Relaxed crystal structures

Nb5Te (Cmmm), relaxed in r2SCAN:
{"group": "Cmmm", "cell": {"a": 4.589, "b": 13.768, "c": 3.513}, "sites": [["Nb", "2a", 0, 0, 0], ["Nb", "4i", 0, 0.3278, 0], ["Nb", "4j", 0, 0.1638, 0.5], ["Te", "2c", 0.5, 0, 0.5]]}

PtTe5 (P2/m), relaxed in r2SCAN:
{"group": "P2/m", "cell": {"a": 5.205, "b": 4.132, "c": 8.412, "beta": 90.67}, "sites": [["Pt", "1a", 0, 0, 0], ["Te", "1f", 0, 0.5, 0.5], ["Te", "2m", 0.2484, 0, 0.2865], ["Te", "2n", 0.2902, 0.5, 0.8894]]}

PtTe5 (P-3m1), relaxed in r2SCAN:
{"group": "P-3m1", "cell": {"a": 4.1, "c": 12.888}, "sites": [["Pt", "1a", 0, 0, 0], ["Te", "2d", "1/3", "2/3", 0.1041], ["Te", "2d", "1/3", "2/3", 0.6449], ["Te", "1b", 0, 0, 0.5]]}

InSn4Te5 (R-3m), relaxed in r2SCAN:
{"group": "R-3m", "cell": {"a": 4.476, "c": 54.978}, "sites": [["In", "3a", 0, 0, 0], ["Sn", "6c", 0, 0, 0.2003], ["Sn", "6c", 0, 0, 0.3991], ["Te", "3b", 0, 0, 0.5], ["Te", "6c", 0, 0, 0.1001], ["Te", "6c", 0, 0, 0.2999]]}
